Relaxed structures from a DFT study of a regular In-O bond near the interface of amorphous SiO2 on amorphous InGaZnO4 (model 2)

They can include metastable forms and reference structures, such as a clean host or a free molecule. Learned potentials proposed many of the starting structures, and made any amorphous part.

A reaction's end (FGa20HIn20O150Si35Zn20), relaxed in HSE06:
247
Lattice="11 0 0 0 11 0 0 0 26.7144" pbc="T T T"
In 8.339 5.68 0.049
O 6.95 1.391 0.12
In 0.006 9.034 0.086
O 3.543 9.067 0.131
Zn 9.011 1.136 0.207
O 7.229 3.883 0.517
Zn 10.701 3.505 0.624
O 6.724 6.865 0.732
Zn 5.88 0.093 0.947
O 6.827 9.434 0.91
O 9.753 10.547 0.985
Ga 2.55 10.537 1.11
Zn 2.69 7.58 1.234
O 9.788 7.855 1.355
O 9.489 2.386 1.745
Zn 2.329 2.582 1.733
O 3.984 6.265 1.711
O 4.234 0.027 1.806
O 1.471 9.182 1.81
O 0.971 4.079 2.034
O 9.046 5.323 2.055
O 1.635 0.865 2.157
Zn 10.725 6.525 2.334
In 8.517 9.23 2.272
Zn 10.557 0.752 2.429
In 7.895 3.423 2.59
In 5.746 6.658 2.594
O 1.507 6.839 2.938
O 3.511 3.356 2.972
In 2.865 5.277 3.206
O 6.597 2.021 3.387
O 7.473 7.64 3.452
Ga 4.553 10.274 3.487
O 8.923 10.818 3.534
O 6.757 5.071 3.641
Ga 1.633 8.593 3.637
O 3.528 8.769 3.731
In 0.085 3.63 3.844
Ga 8.496 5.979 3.802
O 6.35 10.195 3.775
Zn 4.797 2.409 4.022
O 0.148 1.65 4.222
Zn 1.904 0.83 4.269
Ga 7.354 0.668 4.42
O 9.146 4.051 4.373
O 4.445 6.275 4.421
O 10.08 6.688 4.402
O 3.852 0.633 4.514
O 0.912 10.013 4.613
Zn 10.08 0.11 5.141
O 1.544 4.662 5.086
Zn 6.877 8.683 5.118
Ga 5.733 5.151 5.327
Ga 3.71 7.726 5.461
O 1.779 7.79 5.542
O 8.61 1.341 5.643
O 4.557 3.672 5.588
O 5.023 9.017 5.976
Ga 2.766 3.639 6.141
In 0.242 6.358 6.11
O 6.63 6.724 6.136
O 8.301 9.565 6.104
O 6.158 0.966 6.256
O 2.334 1.835 6.271
In 9.002 3.244 6.385
O 7.038 4.223 6.404
In 4.305 0.067 6.527
Ga 1.087 9.496 6.461
O 10.992 10.989 6.914
O 3.941 6.694 7.036
O 9.537 5.315 7.084
Zn 7.847 0.384 7.283
Zn 6.148 2.692 7.277
Ga 7.726 5.791 7.321
O 2.687 9.89 7.267
Ga 0.873 1.51 7.405
O 10.848 3.027 7.376
O 10.86 8.338 7.438
Zn 5.543 7.741 7.497
Ga 9.038 8.834 7.578
O 2.8 4.134 7.897
O 8.039 2.276 8.126
O 1.034 6.103 8.164
O 8.198 7.393 8.342
Ga 2.939 5.97 8.366
O 4.392 0.617 8.597
Zn 10.911 4.537 8.598
O 8.36 10.115 8.784
Zn 3.309 2.525 8.883
O 5.384 3.072 9.005
O 1.626 1.479 9.084
O 7.163 5.261 9.064
O 5.405 8.738 9.062
Ga 0.632 7.824 9.225
In 3.53 9.701 9.174
O 2.539 7.741 9.542
Ga 8.59 2.7 9.804
O 4.141 5.764 9.809
Ga 8.678 6.191 9.821
Ga 5.626 4.659 9.913
O 0.48 9.578 10.038
Zn 9.811 10.571 10.024
O 9.473 4.392 10.124
O 9.938 1.507 10.188
O 10.287 7.091 10.227
In 7.018 8.97 10.29
In 5.267 1.351 10.405
Ga 0.668 1.988 10.54
O 3.69 2.638 10.86
O 1.026 3.781 10.91
O 7.338 2.156 11.084
Ga 3.665 7.064 11.141
O 3.456 10.553 11.058
O 7.841 7.143 11.18
O 6.081 10.64 11.281
O 8.7 9.737 11.524
Ga 2.725 3.884 11.697
O 5.898 4.753 11.738
In 1.539 10.101 11.742
Zn 10.553 4.662 11.92
O 5.257 7.853 11.886
O 0.9 1.09 12.116
O 2.974 5.659 12.251
In 9.618 7.947 12.253
O 2.663 8.245 12.269
In 7.616 0.407 12.413
Zn 6.892 3.384 12.656
In 4.355 9.624 12.745
O 10.74 6.308 12.82
In 6.659 6.416 12.77
Zn 1.427 7.031 13.169
O 0.269 9.054 13.292
O 6.178 1.81 13.46
O 2.592 3.409 13.472
O 8.055 4.711 13.515
O 10.32 3.454 13.633
O 8.139 7.559 13.85
O 2.409 10.461 13.794
O 8.938 0.686 13.858
In 0.936 2.11 13.896
O 5.556 10.458 14.159
In 3.45 5.082 14.276
O 5.262 6.205 14.416
Si 1.102 9.84 14.476
Si 9.14 4.095 14.579
Si 5.611 0.965 14.728
O 0.132 0.047 14.997
O 2.143 6.495 15.067
Si 9.493 10.957 15.147
O 4.184 1.549 15.228
O 8.269 3.029 15.443
Si 8.133 8.09 15.377
O 8.949 9.468 15.355
O 3.997 8.226 15.589
O 1.659 2.365 15.741
O 9.785 5.085 15.699
Si 5.271 7.233 15.701
O 1.404 8.9 15.747
O 6.562 8.154 15.793
O 6.61 1.093 16.005
Si 2.496 7.759 16.032
Si 3.181 2.396 16.138
O 3.838 3.991 16.171
O 9.175 0.774 16.498
Si 7.962 1.84 16.484
O 8.789 7.231 16.559
O 5.056 6.227 16.951
Si 9.361 5.821 17.08
F 10.483 3.081 17.422
Si 4.624 4.753 17.434
H 10.813 2.223 17.563
O 2.543 7.496 17.608
O 3.223 1.951 17.68
O 5.892 3.902 17.846
O 8.227 5.016 17.9
O 7.86 2.356 18.006
O 10.525 6.171 18.151
O 0.783 0.863 18.443
Si 7.369 3.799 18.504
O 3.64 4.851 18.683
Si 2.123 1.786 18.835
Si 2.581 7.91 19.166
O 1.536 3.191 19.336
O 9.925 9.804 19.256
O 2.985 9.452 19.402
Si 10.898 0.08 19.589
Si 10.861 6.543 19.693
O 1.141 7.519 19.75
O 2.988 1.043 19.978
O 3.668 7.075 19.998
O 7.334 3.841 20.112
Si 3.816 5.488 20.169
O 9.96 1.157 20.364
O 9.72 7.447 20.428
O 0.152 5.15 20.487
Si 2.612 10.572 20.514
Si 9.336 9.01 20.593
O 1.015 10.54 20.631
Si 1.306 4.027 20.697
O 5.276 5.281 20.745
O 7.748 9.075 20.954
O 2.677 4.808 21.08
Si 6.498 4.447 21.358
Si 9.429 0.606 21.803
O 1.017 2.907 21.823
O 9.868 9.999 21.823
O 7.813 0.546 21.912
O 3.248 10.388 21.953
O 5.858 3.264 22.244
O 7.391 5.452 22.215
Si 7.298 10.015 22.228
O 5.711 9.873 22.325
O 10.069 1.536 22.948
Si 4.441 10.587 23.001
Si 0.485 2.287 23.204
O 4.857 1.106 23.322
O 9.642 4.981 23.408
O 8.825 7.386 23.365
Si 8.275 5.86 23.497
Si 5.294 2.624 23.593
O 7.902 9.723 23.71
O 1.4 1.231 24.038
O 3.945 3.351 24.173
O 0.487 3.491 24.261
O 0.948 6.013 24.296
Si 8.899 8.634 24.392
O 3.945 9.914 24.368
Si 10.787 4.904 24.516
O 6.443 2.781 24.734
O 3.228 7.364 24.792
O 7.538 5.602 24.878
O 10.334 9.124 24.861
Si 2.076 6.388 25.392
Si 4.024 8.66 25.37
O 5.601 8.302 25.465
Si 1.214 1.282 25.664
Si 3.465 3.528 25.703
O 8.179 8.142 25.787
O 2.789 4.977 25.899
O 10.22 4.916 26.053
O 10.79 1.831 26.192
O 2.372 2.391 26.256
O 1.555 10.829 26.267
Si 6.349 2.852 26.354
Si 6.764 8.213 26.549
O 1.333 7.154 26.599
O 4.756 3.159 26.651

A reaction's end (FGa20HIn20O150Si35Zn20), relaxed in HSE06:
247
Lattice="11 0 0 0 11 0 0 0 26.7144" pbc="T T T"
O 6.969 1.42 0.143
In 8.362 5.712 0.069
In 0.005 9.062 0.081
O 3.521 9.075 0.115
Zn 9.03 1.168 0.212
O 7.237 3.915 0.54
Zn 10.724 3.532 0.614
O 6.725 6.887 0.737
O 6.813 9.453 0.922
Zn 5.893 0.127 0.963
O 9.759 10.574 0.991
Ga 2.557 10.545 1.108
Zn 2.678 7.582 1.217
O 9.785 7.878 1.345
Zn 2.356 2.593 1.726
O 3.989 6.286 1.714
O 4.245 0.023 1.813
O 9.513 2.42 1.75
O 1.475 9.193 1.812
O 1.004 4.088 2.019
O 9.077 5.349 2.065
O 1.659 0.88 2.153
In 8.514 9.257 2.273
Zn 10.575 0.771 2.43
Zn 10.727 6.579 2.358
In 7.913 3.443 2.603
In 5.753 6.68 2.598
O 1.517 6.859 2.941
O 3.528 3.365 2.979
In 2.871 5.288 3.198
O 6.617 2.034 3.393
O 7.487 7.658 3.452
Ga 4.575 10.28 3.498
O 8.937 10.841 3.537
O 6.775 5.094 3.637
Ga 1.655 8.611 3.645
O 3.549 8.776 3.745
In 0.097 3.645 3.823
Ga 8.515 6.004 3.813
O 6.373 10.209 3.789
Zn 4.815 2.409 4.027
O 0.164 1.667 4.207
Zn 1.931 0.853 4.281
Ga 7.376 0.688 4.438
O 9.171 4.087 4.383
O 4.449 6.282 4.431
O 10.092 6.727 4.426
O 3.887 0.633 4.538
O 0.947 10.032 4.625
Zn 10.096 0.127 5.138
O 1.555 4.687 5.068
Zn 6.909 8.695 5.131
Ga 5.754 5.168 5.32
Ga 3.726 7.731 5.476
O 8.643 1.391 5.644
O 4.584 3.682 5.583
O 1.795 7.804 5.563
O 5.043 9.023 5.989
Ga 2.782 3.65 6.093
In 0.252 6.379 6.149
O 6.627 6.762 6.13
O 8.349 9.588 6.093
O 2.322 1.859 6.207
O 6.193 0.97 6.268
In 9.043 3.302 6.408
O 7.064 4.258 6.392
Ga 1.121 9.525 6.478
In 4.358 0.039 6.554
O 0.01 0.02 6.906
O 9.547 5.382 7.113
O 3.961 6.724 7.072
Zn 7.907 0.436 7.288
Zn 6.181 2.717 7.261
Ga 7.729 5.841 7.307
O 2.711 9.91 7.311
Ga 0.882 1.557 7.364
O 10.886 3.095 7.404
Zn 5.547 7.785 7.537
O 10.908 8.387 7.498
Ga 9.084 8.871 7.575
O 2.809 4.119 7.854
O 8.06 2.325 8.115
O 1.092 6.158 8.216
O 8.169 7.471 8.344
Ga 2.964 5.924 8.353
O 4.428 0.624 8.636
Zn 0.048 4.537 8.731
Zn 3.366 2.516 8.836
O 8.43 10.173 8.772
O 1.676 1.474 9.018
O 5.415 3.071 8.986
O 7.116 5.328 9.032
O 5.399 8.806 9.095
Ga 0.667 7.883 9.302
In 3.498 9.784 9.26
O 2.567 7.844 9.688
Ga 8.592 2.723 9.804
Ga 8.663 6.204 9.798
Ga 5.6 4.666 9.884
O 4.06 5.726 9.852
Zn 9.899 10.607 10.033
O 9.968 1.55 10.119
O 9.427 4.426 10.141
O 10.264 7.128 10.19
In 7.111 8.992 10.2
O 0.548 9.607 10.206
Ga 0.706 2.045 10.438
In 5.255 1.361 10.476
O 1.018 3.897 10.675
O 3.69 2.713 10.803
O 7.348 2.121 11.077
O 7.817 7.152 11.148
Ga 3.604 7.134 11.18
O 3.491 10.667 11.17
O 6.14 10.606 11.341
O 8.751 9.733 11.472
Ga 2.704 4.018 11.55
O 5.874 4.713 11.703
Zn 10.562 4.686 11.899
O 5.231 7.785 11.888
O 0.929 1.223 12.018
In 1.558 10.241 11.963
O 2.881 5.779 12.249
In 9.617 7.941 12.226
In 7.73 0.405 12.409
O 2.7 8.461 12.507
Zn 6.841 3.345 12.649
In 6.654 6.356 12.739
In 4.585 9.621 12.663
O 10.807 6.351 12.755
O 2.514 3.458 13.278
Zn 1.447 7.102 13.265
O 6.166 1.727 13.423
O 10.281 3.524 13.534
O 7.981 4.687 13.5
O 0.17 8.995 13.505
O 9.18 0.65 13.732
O 8.151 7.478 13.771
In 0.891 2.126 13.901
O 1.658 -0.001 14.142
In 3.379 4.997 14.261
O 5.349 10.492 14.322
O 5.262 6.04 14.41
Si 9.094 4.06 14.525
Si 5.427 1.051 14.717
Si 0.874 9.76 14.735
O 3.939 1.644 14.989
O 8.508 9.652 15.024
O 2.168 6.44 15.126
Si 9.323 0.09 15.235
O 8.236 2.933 15.328
Si 8.143 8.131 15.253
F 10.511 1.44 15.45
O 1.639 2.911 15.639
O 4.121 8.096 15.609
O 9.695 5.01 15.712
Si 5.34 7.054 15.697
O 6.643 7.931 15.804
O 1.699 8.901 15.781
O 10.702 10.211 15.878
O 6.223 1.481 16.08
Si 3.086 2.49 16.055
Si 2.641 7.665 16.083
O 3.954 3.947 16.186
O 9.059 7.398 16.371
Si 7.725 1.943 16.494
O 8.565 0.587 16.566
H 0.096 10.721 16.617
Si 9.333 5.929 16.993
O 5.12 6.142 17.006
O 3.027 1.779 17.492
Si 4.631 4.698 17.483
O 2.64 7.418 17.664
O 8.075 5.278 17.808
O 7.99 2.612 17.941
O 5.864 3.879 18.039
O 10.482 6.124 18.119
O 0.683 0.617 18.331
Si 7.401 3.988 18.517
Si 1.961 1.645 18.68
O 3.558 4.792 18.659
O 1.346 3.042 19.199
Si 2.577 7.819 19.224
O 9.857 9.67 19.264
O 3.012 9.346 19.494
Si 10.837 10.94 19.573
Si 10.827 6.472 19.665
O 1.087 7.473 19.71
O 2.88 0.978 19.83
O 7.477 4.024 20.129
O 3.569 6.934 20.12
Si 3.749 5.342 20.179
O 9.929 1.052 20.331
O 0.129 5.057 20.414
O 9.681 7.335 20.444
Si 2.577 10.544 20.495
Si 1.221 3.867 20.593
Si 9.28 8.894 20.616
O 0.979 10.445 20.61
O 5.216 5.135 20.736
O 2.621 4.568 21.021
O 7.696 8.964 20.982
Si 6.526 4.47 21.369
O 0.915 2.764 21.728
O 7.769 0.472 21.84
Si 9.387 0.521 21.774
O 9.825 9.913 21.817
O 3.223 10.533 21.944
O 5.994 3.218 22.242
Si 7.243 9.96 22.212
O 7.289 5.548 22.266
O 5.653 9.837 22.297
O 10.009 1.448 22.931
Si 4.427 10.611 22.994
Si 0.42 2.223 23.157
O 4.936 1.095 23.357
O 9.59 5.009 23.384
O 8.827 7.42 23.383
Si 8.241 5.909 23.518
Si 5.374 2.622 23.592
O 7.849 9.732 23.706
O 1.362 1.213 24.017
O 4.014 3.36 24.141
O 0.424 3.474 24.157
O 0.936 5.991 24.273
O 3.91 9.915 24.342
Si 8.878 8.678 24.399
Si 10.757 4.892 24.47
O 6.5 2.806 24.752
O 3.213 7.368 24.776
O 7.533 5.651 24.913
O 10.308 9.188 24.863
Si 2.064 6.381 25.368
Si 4.006 8.668 25.355
O 5.585 8.323 25.468
Si 1.217 1.291 25.644
Si 3.493 3.53 25.663
O 8.168 8.187 25.797
O 2.798 4.973 25.856
O 10.211 4.9 26.016
O 10.805 1.86 26.184
O 2.395 2.393 26.201
O 1.551 10.843 26.267
Si 6.372 2.88 26.369
O 4.77 3.173 26.636
O 1.323 7.146 26.58
Si 6.75 8.235 26.554
